Relaxed point defects in YNb2O5N (P1)

Each is one defect in a periodic cell, named by the atoms that it adds and removes. Nearby atoms may have rearranged, and its site needn't be the most stable one. Unless it was free, the lattice is the bulk crystal's, which may come from another functional.

O in place of one Y atom (N16Nb32O81Y15, charge -3), loosely relaxed in r2SCAN:
144
Lattice="-0.1206 -11.3003 0.0096 10.4336 -5.6861 0.0119 0.0152 0.0048 14.8895" pbc="T T T"
Y 7.6 -14.381 0.019
Y 10.333 -11.402 0.019
Y 2.487 -3.07 0.003
O 9.346 -15.237 1.204
O 1.553 -10.526 1.199
O 6.789 -10.518 1.222
O 4.191 -9.57 1.179
O 9.401 -9.585 1.183
O 3.632 -6.829 1.25
O 1.607 -4.861 1.189
O 6.862 -4.873 1.209
O 4.245 -3.934 1.196
O 6.122 -13.203 1.287
O 3.567 -12.499 1.258
O 8.798 -12.509 1.28
O 0.927 -7.553 1.273
O 6.182 -7.548 1.261
O 8.843 -6.86 1.262
O 0.982 -1.895 1.253
Nb 4.723 -8.298 2.432
Nb 9.963 -8.324 2.437
Nb 4.788 -2.665 2.445
Nb 9.91 -13.974 2.455
Nb 2.159 -11.788 2.515
Nb 7.417 -11.767 2.537
Nb 2.211 -6.126 2.504
Nb 7.448 -6.127 2.54
N 3.043 -7.929 3.415
N 8.261 -13.553 3.538
O 5.666 -12.132 3.547
N 8.313 -7.9 3.524
O 0.428 -6.459 3.494
O 5.701 -6.465 3.52
N 3.106 -2.276 3.456
O 0.512 -0.822 3.51
O 0.458 -9.335 3.72
O 0.535 -3.638 3.693
N 3.093 -10.75 3.776
N 8.333 -10.718 3.811
O 5.699 -9.295 3.797
N 3.09 -5.111 3.818
N 8.371 -5.071 3.814
O 5.8 -3.637 3.769
Nb 2.204 -8.952 4.833
Nb 7.402 -14.619 4.886
Nb 4.705 -11.131 4.931
Nb 7.44 -8.963 4.87
Nb 10.019 -5.489 4.927
Nb 2.289 -3.339 4.865
Nb 9.987 -11.148 4.967
Nb 4.723 -5.506 4.997
O 1.393 -7.707 5.867
O 3.815 -3.888 5.933
O 0.982 -10.414 5.954
O 6.174 -10.39 6.033
O 4.238 -6.885 6.017
O 6.295 -4.799 6.023
O 0.932 -4.589 5.967
O 8.865 -15.301 6.083
O 6.739 -13.376 6.14
O 4.154 -12.384 6.148
O 3.597 -9.672 6.06
O 8.814 -9.714 6.113
O 6.845 -7.719 6.141
O 9.438 -6.756 6.139
O 1.666 -2.002 6.051
O 9.331 -12.386 6.162
Y -0.006 -2.882 7.301
Y 7.589 -11.583 7.413
Y 2.381 -11.535 7.403
Y 5.069 -8.521 7.419
Y -0.025 -8.408 7.408
Y 7.691 -5.938 7.432
Y 5.162 -2.918 7.432
O 1.103 -6.467 8.209
O 8.579 -13.397 8.597
O 8.664 -7.839 8.619
O 3.423 -2.006 8.615
N 0.8 -1.175 8.64
N 5.934 -12.473 8.734
N 1.317 -9.841 8.672
O 3.486 -7.713 8.747
N 6.033 -6.812 8.705
O 3.855 -10.39 8.785
N 6.528 -9.745 8.788
O 3.979 -4.646 8.79
N 6.596 -4.091 8.793
O 9.008 -16.148 8.858
O 9.068 -10.657 8.919
N 1.209 -3.921 8.919
N 0.876 -7.374 9.349
Nb 0.227 -11.144 9.745
Nb 2.765 -3.35 9.724
Nb 7.898 -14.664 9.768
Nb 5.374 -11.135 9.785
Nb 7.981 -9.098 9.781
Nb 2.582 -8.869 9.786
Nb 0.337 -5.517 9.79
Nb 5.442 -5.508 9.779
O 9.638 -14.983 11.115
O 1.872 -10.813 11.078
O 7.093 -10.85 11.099
O 9.762 -9.44 11.085
O 4.395 -9.269 11.085
O 1.957 -5.216 11.067
O 7.156 -5.21 11.076
O 4.477 -3.651 11.142
O 7.1 -13.662 11.338
O 7.169 -8.045 11.312
O 1.975 -2.326 11.347
O 9.764 -12.176 11.436
O 4.499 -12.149 11.395
O 9.808 -6.57 11.354
O 4.567 -6.499 11.401
O 1.967 -8.047 11.547
Nb 5.42 -8.329 12.324
Nb 0.247 -2.67 12.319
Nb 5.361 -13.971 12.362
Nb 2.787 -11.814 12.401
Nb 8.053 -11.826 12.404
Nb 0.154 -8.311 12.38
Nb 2.864 -6.187 12.448
Nb 8.123 -6.193 12.373
O 6.578 -12.546 13.543
O 9.234 -7.657 13.529
O 6.645 -6.91 13.509
O 1.435 -1.227 13.527
O 3.927 -13.258 13.56
O 9.162 -13.279 13.586
O 3.339 -10.544 13.634
O 8.594 -10.55 13.633
O 5.974 -9.593 13.587
O 4.004 -7.611 13.563
O 1.379 -6.855 13.587
O 3.419 -4.893 13.65
O 8.664 -4.923 13.607
O 0.81 -3.918 13.592
O 6.051 -3.936 13.607
O 0.702 -9.568 13.654
Y 5.116 -11.393 14.89
Y 2.435 -8.722 14.894
Y 7.675 -8.72 14.879
Y 10.412 -5.764 14.899
Y 5.196 -5.746 14.884

O in place of one Y atom (N16Nb32O81Y15, charge -5), loosely relaxed in r2SCAN:
144
Lattice="-0.1206 -11.3003 0.0096 10.4336 -5.6861 0.0119 0.0152 0.0048 14.8895" pbc="T T T"
Y 10.345 -11.406 0.038
Y 7.675 -8.739 0.018
Y 2.477 -3.086 0.012
Y 0.043 -0.026 0.028
Y 5.019 -11.293 0.109
O 4.178 -9.27 0.621
O 3.495 -12.659 1.126
O 9.332 -15.221 1.169
O 9.462 -9.552 1.199
O 1.643 -4.876 1.218
O 6.847 -4.913 1.197
O 4.264 -3.964 1.178
O 6.111 -13.19 1.277
O 8.756 -12.528 1.253
O 6.782 -10.501 1.268
O 0.869 -7.401 1.308
O 8.89 -6.847 1.258
O 1.05 -1.85 1.319
O 1.439 -10.502 1.417
O 6.245 -7.644 1.372
O 3.832 -6.712 1.453
Nb 4.584 -8.559 2.205
Nb 9.958 -13.962 2.384
Nb 4.809 -2.671 2.383
Nb 2.276 -11.703 2.518
Nb 9.982 -8.264 2.462
Nb 2.276 -6.212 2.458
Nb 7.429 -6.176 2.521
Nb 7.408 -11.79 2.582
O 4.131 -10.717 2.573
N 2.948 -8.094 3.376
N 8.306 -13.557 3.509
N 8.321 -7.917 3.508
N 3.195 -2.239 3.497
O 0.466 -0.824 3.526
O 0.5 -6.486 3.627
O 5.751 -6.446 3.616
O 5.805 -12.261 3.661
N 8.349 -10.706 3.812
O 0.32 -9.292 3.837
O 5.689 -9.278 3.811
N 3.057 -5.114 3.845
N 8.325 -5.093 3.821
O 5.739 -3.685 3.762
O 0.511 -3.633 3.788
N 2.577 -10.929 4.378
Nb 4.578 -11.006 4.702
Nb 7.357 -14.585 4.815
Nb 2.276 -3.3 4.794
Nb 9.97 -11.141 4.933
Nb 2.114 -8.972 4.853
Nb 7.389 -8.966 4.854
Nb 4.737 -5.475 4.909
Nb 9.992 -5.474 4.898
O 6.155 -10.343 5.993
O 0.98 -4.69 6.048
O 6.198 -4.699 6.04
O 1.631 -2.018 6.043
O 8.699 -15.326 6.088
O 6.813 -13.337 6.122
O 4.256 -12.314 6.067
O 8.816 -9.675 6.102
O 3.623 -9.563 6.056
O 1.536 -7.663 6.144
O 6.838 -7.653 6.099
O 4.174 -6.735 6.14
O 9.427 -6.745 6.135
O 3.657 -3.979 6.053
O 9.367 -12.375 6.173
O 0.752 -10.282 6.168
Y 2.424 -11.513 7.202
Y 5.148 -8.539 7.345
Y 10.379 -8.529 7.34
Y 5.208 -2.838 7.309
Y 10.266 -14.194 7.38
Y 7.583 -11.502 7.362
Y 2.406 -5.918 7.392
Y 7.683 -5.86 7.369
O 3.437 -2.076 8.542
O 8.546 -13.345 8.637
O 3.406 -7.709 8.612
O 8.66 -7.716 8.631
N 0.864 -1.1 8.607
N 5.947 -12.448 8.683
N 0.759 -6.8 8.728
N 6.04 -6.808 8.669
O 9.036 -16.085 8.799
O 9.08 -10.461 8.83
O 3.839 -10.443 8.764
N 1.245 -9.651 8.797
N 6.512 -9.717 8.779
O 3.894 -4.81 8.761
N 6.566 -4.051 8.788
N 1.294 -4.049 8.765
Nb 2.758 -3.358 9.707
Nb 7.894 -14.64 9.779
Nb 5.414 -11.153 9.79
Nb 0.221 -11.13 9.758
Nb 2.705 -8.99 9.76
Nb 7.946 -8.999 9.764
Nb 0.244 -5.496 9.835
Nb 5.486 -5.516 9.777
O 1.91 -10.843 11
O 1.977 -5.184 11.024
O 4.502 -3.679 11.03
O 9.617 -14.94 11.072
O 7.098 -10.838 11.078
O 4.448 -9.316 11.067
O 9.662 -9.316 11.094
O 7.178 -5.197 11.069
O 7.067 -13.65 11.324
O 4.489 -12.23 11.297
O 9.646 -12.155 11.339
O 1.921 -8.017 11.331
O 7.136 -7.986 11.302
O 4.526 -6.508 11.276
O 1.917 -2.37 11.255
O 9.811 -6.52 11.351
Nb 5.324 -14.004 12.333
Nb 0.226 -2.659 12.342
Nb 2.793 -11.869 12.356
Nb 7.999 -11.844 12.421
Nb 0.195 -8.35 12.406
Nb 5.391 -8.321 12.361
Nb 2.825 -6.214 12.433
Nb 8.123 -6.185 12.391
O 3.817 -13.418 13.425
O 1.197 -6.733 13.359
O 9.096 -13.334 13.523
O 6.475 -12.542 13.524
O 3.487 -10.682 13.486
O 0.663 -9.699 13.495
O 9.209 -7.657 13.519
O 4.053 -7.495 13.493
O 6.657 -6.914 13.532
O 1.411 -1.241 13.496
O 6.051 -9.584 13.558
O 3.38 -4.915 13.635
O 8.644 -4.935 13.64
O 6.041 -3.964 13.579
O 0.78 -3.911 13.601
O 8.594 -10.596 13.657
Y 5.173 -5.787 14.844
Y 7.597 -14.383 14.884

O in place of one Y atom (N16Nb32O81Y15, charge -2, atomic moments summing to 0.7 μB), loosely relaxed in r2SCAN:
144
Lattice="-0.1206 -11.3003 0.0096 10.4336 -5.6861 0.0119 0.0152 0.0048 14.8895" pbc="T T T"
Y 7.611 -14.381 0.022
Y 10.328 -11.411 0.017
Y 10.401 -5.766 0.013
O 9.354 -15.245 1.204
O 1.553 -10.521 1.202
O 6.794 -10.523 1.224
O 4.187 -9.575 1.19
O 9.405 -9.6 1.176
O 8.841 -6.878 1.245
O 1.6 -4.864 1.189
O 6.866 -4.883 1.204
O 4.241 -3.939 1.199
O 0.987 -1.896 1.239
O 6.12 -13.205 1.284
O 3.57 -12.5 1.255
O 8.796 -12.523 1.278
O 0.924 -7.556 1.274
O 6.177 -7.562 1.263
O 3.624 -6.84 1.262
Nb 4.714 -8.302 2.446
Nb 9.976 -8.339 2.423
Nb 4.773 -2.659 2.434
Nb 9.914 -13.984 2.457
Nb 2.168 -11.786 2.509
Nb 7.415 -11.778 2.532
Nb 7.435 -6.153 2.517
Nb 2.201 -6.128 2.504
N 3.034 -7.933 3.435
N 8.255 -13.576 3.526
N 8.327 -7.912 3.51
O 0.427 -6.477 3.507
O 5.688 -6.478 3.511
N 3.102 -2.276 3.457
O 0.52 -0.843 3.491
O 5.665 -12.149 3.554
O 0.443 -9.351 3.741
O 0.532 -3.648 3.696
N 3.081 -10.754 3.792
N 8.334 -10.737 3.811
O 5.695 -9.308 3.799
N 3.07 -5.11 3.82
N 8.361 -5.089 3.788
O 5.772 -3.662 3.756
Nb 7.343 -14.635 4.837
Nb 2.196 -8.956 4.844
Nb 7.449 -8.977 4.847
Nb 4.701 -11.148 4.935
Nb 9.993 -5.536 4.878
Nb 2.28 -3.338 4.873
Nb 9.988 -11.157 4.974
Nb 4.699 -5.524 4.989
O 1.392 -7.742 5.928
O 3.797 -3.9 5.94
O 0.908 -10.412 5.989
O 6.169 -10.398 6.033
O 4.211 -6.907 6.003
O 6.25 -4.805 6.021
O 0.927 -4.591 5.983
O 8.762 -15.396 6.066
O 6.749 -13.391 6.128
O 9.335 -12.423 6.143
O 3.573 -9.704 6.083
O 8.813 -9.726 6.105
O 6.855 -7.714 6.106
O 9.44 -6.794 6.111
O 1.665 -2.001 6.068
O 4.147 -12.394 6.161
Y 10.282 -14.298 7.265
Y -0.019 -2.875 7.309
Y 7.608 -11.59 7.407
Y 2.375 -11.513 7.399
Y 5.105 -8.526 7.357
Y 7.7 -5.927 7.396
Y 5.174 -2.93 7.417
O 0.664 -6.717 8.337
O 8.645 -13.399 8.628
O 8.664 -7.794 8.603
O 3.427 -2.018 8.635
N 5.955 -12.486 8.732
N 1.265 -9.701 8.727
O 3.585 -7.765 8.727
N 6.063 -6.82 8.702
N 0.811 -1.133 8.656
O 9.033 -16.118 8.817
O 3.816 -10.449 8.831
N 6.503 -9.738 8.774
O 3.993 -4.648 8.818
N 6.613 -4.09 8.783
O 9.054 -10.552 8.857
N 1.25 -3.976 8.905
N 1.269 -7.068 9.467
Nb 7.901 -14.65 9.774
Nb 0.218 -11.109 9.768
Nb 5.388 -11.147 9.784
Nb 7.934 -9.044 9.753
Nb 2.646 -8.875 9.794
Nb 5.488 -5.522 9.783
Nb 2.829 -3.35 9.762
Nb 0.28 -5.321 9.852
O 9.647 -14.957 11.107
O 1.881 -10.796 11.072
O 7.112 -10.833 11.078
O 9.781 -9.409 11.056
O 4.423 -9.285 11.099
O 7.182 -5.195 11.067
O 4.484 -3.632 11.143
O 1.964 -5.091 11.173
O 7.101 -13.649 11.34
O 7.167 -8.024 11.319
O 1.991 -2.301 11.322
O 9.751 -12.157 11.405
O 4.507 -12.142 11.395
O 4.565 -6.494 11.391
O 9.812 -6.549 11.352
O 2.01 -8.046 11.559
Nb 5.42 -8.325 12.344
Nb 0.267 -2.639 12.336
Nb 5.373 -13.963 12.382
Nb 2.803 -11.796 12.39
Nb 8.049 -11.819 12.396
Nb 0.174 -8.297 12.382
Nb 2.867 -6.165 12.442
Nb 8.124 -6.185 12.382
O 6.577 -12.542 13.54
O 9.242 -7.651 13.519
O 6.656 -6.906 13.517
O 1.436 -1.22 13.507
O 3.928 -13.251 13.559
O 9.167 -13.273 13.572
O 3.344 -10.535 13.634
O 8.603 -10.545 13.619
O 0.707 -9.564 13.641
O 5.988 -9.598 13.59
O 4.025 -7.601 13.58
O 1.374 -6.847 13.577
O 8.671 -4.918 13.61
O 0.806 -3.901 13.59
O 6.059 -3.939 13.608
O 3.431 -4.898 13.673
Y 5.12 -11.386 14.892
Y 2.443 -8.714 14.893
Y 7.681 -8.724 14.881
Y 5.19 -5.757 14.888
Y 2.509 -3.073 14.89

O in place of one Nb atom (N16Nb31O81Y16, charge -1), loosely relaxed in r2SCAN:
144
Lattice="-0.1206 -11.3003 0.0096 10.4336 -5.6861 0.0119 0.0152 0.0048 14.8895" pbc="T T T"
O 9.354 -15.258 1.212
O 6.767 -10.555 1.221
O 1.53 -10.53 1.222
O 4.157 -9.582 1.2
O 9.401 -9.613 1.224
O 1.592 -4.867 1.212
O 6.836 -4.895 1.224
O 4.207 -3.939 1.201
O 6.129 -13.25 1.308
O 3.563 -12.517 1.294
O 8.828 -12.52 1.279
O 0.954 -7.557 1.288
O 6.19 -7.582 1.312
O 8.887 -6.866 1.319
O 3.644 -6.836 1.287
O 1.007 -1.92 1.294
Nb 9.922 -13.985 2.424
Nb 4.704 -8.314 2.427
Nb 9.973 -8.343 2.442
Nb 4.78 -2.679 2.427
Nb 2.159 -11.769 2.52
Nb 7.42 -11.797 2.507
Nb 2.232 -6.103 2.512
Nb 7.46 -6.144 2.52
N 8.277 -13.561 3.528
O 5.671 -12.154 3.545
N 3.068 -7.887 3.523
N 8.333 -7.916 3.549
O 0.484 -6.476 3.54
O 0.544 -0.827 3.549
O 5.714 -6.498 3.569
N 3.147 -2.235 3.558
N 3.08 -10.704 3.794
N 8.306 -10.737 3.806
O 0.448 -9.297 3.782
O 5.685 -9.318 3.796
N 8.356 -5.09 3.813
N 3.113 -5.049 3.825
O 5.756 -3.669 3.79
O 0.509 -3.631 3.819
Nb 7.382 -14.607 4.85
Nb 2.169 -8.939 4.85
Nb 9.926 -11.197 4.924
Nb 4.718 -11.133 4.898
Nb 7.407 -8.957 4.852
Nb 4.758 -5.489 4.945
Nb 9.991 -5.52 4.929
Nb 2.252 -3.28 4.873
O 8.816 -15.327 6.032
O 0.954 -10.424 5.988
O 6.156 -10.399 6.04
O 0.961 -4.757 6.042
O 6.235 -4.752 6.044
O 6.741 -13.371 6.13
O 4.139 -12.397 6.129
O 3.58 -9.699 6.079
O 8.81 -9.739 6.069
O 1.552 -7.705 6.125
O 6.831 -7.709 6.136
O 3.651 -4.032 6.091
O 9.354 -12.44 6.151
O 4.189 -6.76 6.152
O 9.463 -6.776 6.177
O 1.62 -2.051 6.205
Y 2.487 -11.443 7.33
Y 10.308 -8.714 7.302
Y 7.605 -11.576 7.435
Y 5.116 -8.562 7.444
Y 2.432 -5.937 7.428
Y 5.169 -2.912 7.405
Y 10.263 -14.262 7.464
Y 7.707 -5.887 7.455
O 3.401 -7.699 8.647
O 9.052 -15.939 8.663
O 8.538 -13.311 8.694
N 5.88 -12.467 8.7
O 3.944 -10.373 8.732
N 1.365 -9.779 8.659
O 8.807 -7.669 8.657
N 0.749 -6.809 8.728
O 3.282 -1.977 8.655
O 9.128 -10.398 8.765
N 6.589 -9.748 8.78
N 6.113 -6.896 8.791
O 3.915 -4.772 8.788
N 6.542 -4.117 8.797
N 1.299 -4.024 8.801
N 0.588 -1.153 8.991
O 0.475 -11.461 9.549
Nb 7.972 -14.76 9.728
Nb 5.438 -11.147 9.824
Nb 2.653 -9.036 9.781
Nb 7.954 -8.939 9.778
Nb 0.214 -5.488 9.814
Nb 5.504 -5.536 9.81
Nb 2.761 -3.366 9.792
O 2.25 -10.709 11.048
O 4.53 -9.261 11.03
O 7.169 -10.829 11.057
O 9.655 -9.344 11.084
O 1.93 -5.162 11.061
O 7.139 -5.189 11.09
O 4.472 -3.667 11.085
O 9.513 -14.973 11.171
O 7.085 -13.645 11.337
O 1.856 -7.969 11.306
O 1.92 -2.296 11.274
O 4.572 -12.174 11.405
O 9.755 -12.178 11.399
O 7.159 -8.003 11.35
O 4.533 -6.503 11.392
O 9.724 -6.625 11.494
Nb 5.395 -13.99 12.318
Nb 0.144 -8.357 12.321
Nb 0.169 -2.62 12.335
Nb 8.035 -11.861 12.396
Nb 2.809 -11.831 12.39
Nb 5.411 -8.33 12.374
Nb 2.833 -6.177 12.398
Nb 8.123 -6.192 12.392
O 3.95 -13.274 13.55
O 3.961 -7.634 13.548
O 1.385 -6.909 13.538
O 1.432 -1.25 13.514
O 9.18 -13.29 13.563
O 6.585 -12.581 13.562
O 8.578 -10.588 13.638
O 0.741 -9.613 13.584
O 5.967 -9.632 13.597
O 6.616 -6.944 13.55
O 3.398 -4.91 13.627
O 6.041 -3.958 13.597
O 0.776 -3.919 13.584
O 3.347 -10.581 13.668
O 9.218 -7.677 13.65
O 8.651 -4.937 13.671
Y 2.484 -3.072 14.835
Y 7.623 -14.41 14.863
Y 5.102 -11.434 14.865
Y 10.361 -11.413 14.855
Y 7.659 -8.763 14.88
Y 2.417 -8.75 14.852
Y 5.181 -5.75 14.857
Y 10.41 -5.791 14.865

O in place of one Nb atom (N16Nb31O81Y16, charge -3, atomic moments summing to 1.6 μB), loosely relaxed in r2SCAN:
144
Lattice="-0.1206 -11.3003 0.0096 10.4336 -5.6861 0.0119 0.0152 0.0048 14.8895" pbc="T T T"
O 9.341 -15.247 1.212
O 6.759 -10.552 1.227
O 1.517 -10.528 1.217
O 4.153 -9.582 1.204
O 9.392 -9.609 1.229
O 1.589 -4.868 1.204
O 6.815 -4.889 1.223
O 4.199 -3.931 1.191
O 6.125 -13.245 1.31
O 3.563 -12.507 1.287
O 8.82 -12.504 1.286
O 0.948 -7.557 1.287
O 6.182 -7.582 1.317
O 8.884 -6.851 1.326
O 3.636 -6.837 1.282
O 1.001 -1.922 1.284
Nb 9.913 -13.976 2.424
Nb 4.7 -8.317 2.438
Nb 9.964 -8.334 2.442
Nb 4.773 -2.675 2.424
Nb 2.155 -11.768 2.515
Nb 7.407 -11.787 2.524
Nb 2.221 -6.107 2.508
Nb 7.451 -6.138 2.519
N 8.267 -13.554 3.525
N 3.055 -7.892 3.511
N 8.322 -7.914 3.545
O 0.472 -6.462 3.537
N 3.135 -2.241 3.529
O 0.532 -0.825 3.53
O 5.657 -12.141 3.552
O 5.706 -6.49 3.564
N 3.074 -10.708 3.784
N 8.304 -10.734 3.814
O 0.446 -9.283 3.767
O 5.69 -9.303 3.799
N 3.124 -5.062 3.807
N 8.353 -5.082 3.796
O 5.754 -3.658 3.788
O 0.508 -3.633 3.798
Nb 7.385 -14.607 4.849
Nb 9.936 -11.174 4.941
Nb 4.701 -11.126 4.928
Nb 7.418 -8.953 4.874
Nb 2.175 -8.943 4.86
Nb 9.992 -5.516 4.924
Nb 2.257 -3.296 4.857
Nb 4.762 -5.48 4.951
O 0.972 -10.438 5.945
O 8.835 -15.313 6.012
O 6.183 -10.41 6.029
O 0.99 -4.755 6.023
O 6.262 -4.762 6.035
O 6.757 -13.363 6.123
O 4.124 -12.387 6.136
O 3.609 -9.661 6.055
O 8.842 -9.704 6.074
O 1.542 -7.698 6.109
O 6.813 -7.705 6.137
O 4.186 -6.753 6.144
O 3.686 -4.011 6.061
O 1.631 -2.059 6.14
O 9.361 -12.419 6.161
O 9.443 -6.768 6.153
Y 2.403 -11.492 7.426
Y 10.36 -8.653 7.373
Y 5.196 -2.913 7.408
Y 10.274 -14.274 7.476
Y 7.618 -11.563 7.45
Y 5.101 -8.547 7.469
Y 2.435 -5.957 7.468
Y 7.717 -5.896 7.484
O 9.049 -15.921 8.647
N 1.403 -9.713 8.576
O 8.716 -7.712 8.627
O 3.471 -2.043 8.614
O 8.546 -13.305 8.705
N 5.92 -12.454 8.702
O 3.937 -10.376 8.729
O 3.444 -7.649 8.656
O 9.135 -10.406 8.78
N 6.581 -9.747 8.78
N 6.097 -6.869 8.779
N 0.753 -6.848 8.754
O 3.917 -4.762 8.783
N 1.348 -4.129 8.76
N 6.543 -4.115 8.807
N 0.923 -1.324 8.751
O 0.5 -0.593 9.622
Nb 7.99 -14.774 9.722
Nb 2.597 -9.037 9.718
Nb 5.438 -11.137 9.814
Nb 7.956 -8.946 9.785
Nb 0.231 -5.498 9.812
Nb 5.477 -5.522 9.801
Nb 2.723 -3.301 9.761
O 4.587 -9.265 11.029
O 7.167 -10.832 11.068
O 2.289 -10.665 11.072
O 9.673 -9.319 11.08
O 1.919 -5.156 11.079
O 7.121 -5.172 11.103
O 4.433 -3.64 11.073
O 9.498 -14.967 11.19
O 7.074 -13.636 11.347
O 1.831 -7.955 11.312
O 1.942 -2.309 11.317
O 4.575 -12.166 11.408
O 9.75 -12.171 11.413
O 7.161 -7.989 11.363
O 4.541 -6.493 11.414
O 9.693 -6.6 11.594
Nb 5.381 -13.99 12.306
Nb 0.146 -8.35 12.322
Nb 0.166 -2.592 12.343
Nb 8.028 -11.869 12.398
Nb 2.806 -11.818 12.375
Nb 5.407 -8.328 12.372
Nb 2.822 -6.185 12.391
Nb 8.079 -6.176 12.422
O 1.426 -1.237 13.521
O 3.952 -13.27 13.553
O 9.177 -13.284 13.577
O 6.58 -12.586 13.573
O 8.563 -10.59 13.644
O 0.732 -9.611 13.591
O 5.963 -9.631 13.608
O 3.945 -7.641 13.551
O 1.377 -6.905 13.55
O 6.603 -6.945 13.584
O 3.379 -4.914 13.629
O 6.024 -3.961 13.591
O 0.753 -3.904 13.6
O 3.342 -10.586 13.688
O 9.21 -7.683 13.693
O 8.625 -4.922 13.703
Y 2.474 -3.065 14.821
Y 7.608 -14.402 14.86
Y 5.097 -11.431 14.86
Y 10.348 -11.407 14.851
Y 2.413 -8.755 14.851
Y 7.647 -8.765 14.883
Y 10.398 -5.788 14.857
Y 5.16 -5.748 14.858

O in place of one Nb atom (N16Nb31O81Y16, charge -5), loosely relaxed in r2SCAN:
144
Lattice="-0.1206 -11.3003 0.0096 10.4336 -5.6861 0.0119 0.0152 0.0048 14.8895" pbc="T T T"
O 9.334 -15.209 1.212
O 1.517 -10.505 1.227
O 6.784 -10.508 1.228
O 9.403 -9.563 1.203
O 4.171 -9.546 1.223
O 6.824 -4.861 1.207
O 1.585 -4.835 1.166
O 4.177 -3.874 1.153
O 6.143 -13.215 1.334
O 3.612 -12.417 1.333
O 8.839 -12.449 1.312
O 6.194 -7.552 1.28
O 0.963 -7.545 1.305
O 3.644 -6.797 1.275
O 8.88 -6.84 1.278
O 1.018 -1.895 1.267
Nb 9.909 -13.939 2.429
Nb 4.732 -8.276 2.447
Nb 9.978 -8.306 2.436
Nb 4.741 -2.64 2.4
Nb 2.154 -11.749 2.519
Nb 7.397 -11.747 2.533
Nb 2.204 -6.076 2.48
Nb 7.466 -6.115 2.505
N 8.261 -13.531 3.544
N 3.06 -7.868 3.499
N 8.331 -7.886 3.529
O 0.466 -6.433 3.54
O 5.71 -6.449 3.523
N 3.113 -2.225 3.532
O 0.515 -0.815 3.524
O 5.649 -12.089 3.588
N 3.048 -10.702 3.814
N 8.317 -10.714 3.823
O 0.438 -9.267 3.766
O 5.716 -9.259 3.797
N 8.35 -5.061 3.787
N 3.117 -5.039 3.775
O 0.503 -3.615 3.78
O 5.746 -3.62 3.765
Nb 2.194 -8.937 4.837
Nb 7.357 -14.584 4.852
Nb 7.473 -8.954 4.877
Nb 9.995 -5.501 4.94
Nb 4.757 -5.444 4.92
Nb 2.237 -3.28 4.873
Nb 9.947 -11.158 4.984
Nb 4.667 -11.117 4.988
O 8.811 -15.305 6.019
O 0.978 -10.45 5.959
O 6.209 -10.411 6.032
O 3.684 -9.556 5.989
O 1.066 -4.813 5.958
O 6.267 -4.764 6.006
O 3.724 -3.952 6.003
O 6.714 -13.365 6.146
O 8.912 -9.658 6.085
O 1.503 -7.735 6.112
O 6.833 -7.702 6.116
O 4.202 -6.735 6.096
O 9.351 -12.4 6.203
O 4.053 -12.333 6.217
O 9.448 -6.737 6.174
O 1.589 -2.086 6.18
Y 5.151 -8.563 7.449
Y 10.257 -14.311 7.485
Y 7.58 -11.588 7.487
Y 2.453 -6.079 7.457
Y 7.704 -5.882 7.469
Y 5.117 -2.899 7.465
Y 2.214 -11.603 7.611
Y -0.023 -2.937 7.59
N 1.295 -9.805 8.626
O 3.468 -7.733 8.581
O 8.558 -7.734 8.6
O 9.041 -15.946 8.676
O 8.558 -13.306 8.735
N 5.855 -12.443 8.706
O 3.849 -10.387 8.721
N 6.011 -6.795 8.697
O 3.938 -4.741 8.726
N 1.417 -4.463 8.661
O 3.329 -2.094 8.677
O 9.14 -10.489 8.797
N 6.57 -9.763 8.823
N 6.551 -4.066 8.789
N 0.881 -7.102 8.883
O 0.79 -1.21 8.914
Nb 7.989 -14.789 9.744
Nb 2.473 -8.982 9.688
N 0.698 -2.381 9.668
Nb 5.356 -11.102 9.794
Nb 8.021 -9.017 9.819
Nb 0.283 -5.624 9.758
Nb 5.471 -5.472 9.778
Nb 2.633 -3.396 9.823
O 4.54 -9.223 11.017
O 7.082 -10.843 11.105
O 2.265 -10.642 11.064
O 7.149 -5.169 11.062
O 1.875 -5.136 11.108
O 4.492 -3.623 11.055
O 9.507 -14.974 11.225
O 9.532 -9.498 11.22
O 7.148 -7.967 11.303
O 7.092 -13.627 11.367
O 9.753 -12.205 11.435
O 4.601 -12.125 11.436
O 1.831 -7.95 11.382
O 4.514 -6.471 11.384
O 9.73 -6.547 11.407
O 2.247 -2.361 11.579
Nb 0.239 -2.516 12.039
Nb 5.379 -13.945 12.311
Nb 5.418 -8.292 12.324
Nb 2.816 -11.778 12.38
Nb 8.038 -11.828 12.382
Nb 0.132 -8.337 12.361
Nb 2.823 -6.183 12.412
Nb 8.142 -6.162 12.382
O 3.968 -7.599 13.549
O 9.216 -7.623 13.53
O 6.624 -6.886 13.533
O 0.742 -3.831 13.493
O 1.406 -1.146 13.49
O 9.194 -13.251 13.619
O 4.006 -13.201 13.613
O 6.613 -12.559 13.586
O 0.74 -9.579 13.64
O 5.974 -9.568 13.59
O 1.397 -6.879 13.59
O 3.401 -4.885 13.607
O 6.034 -3.927 13.593
O 8.535 -10.571 13.67
O 3.361 -10.538 13.711
O 8.653 -4.887 13.656
Y 2.407 -3.037 14.688
Y 5.121 -11.382 14.849
Y 10.343 -11.324 14.8
Y 7.703 -8.696 14.816
Y 10.407 -5.771 14.837
Y 5.179 -5.718 14.843
Y 7.607 -14.365 14.857
Y 2.438 -8.731 14.867
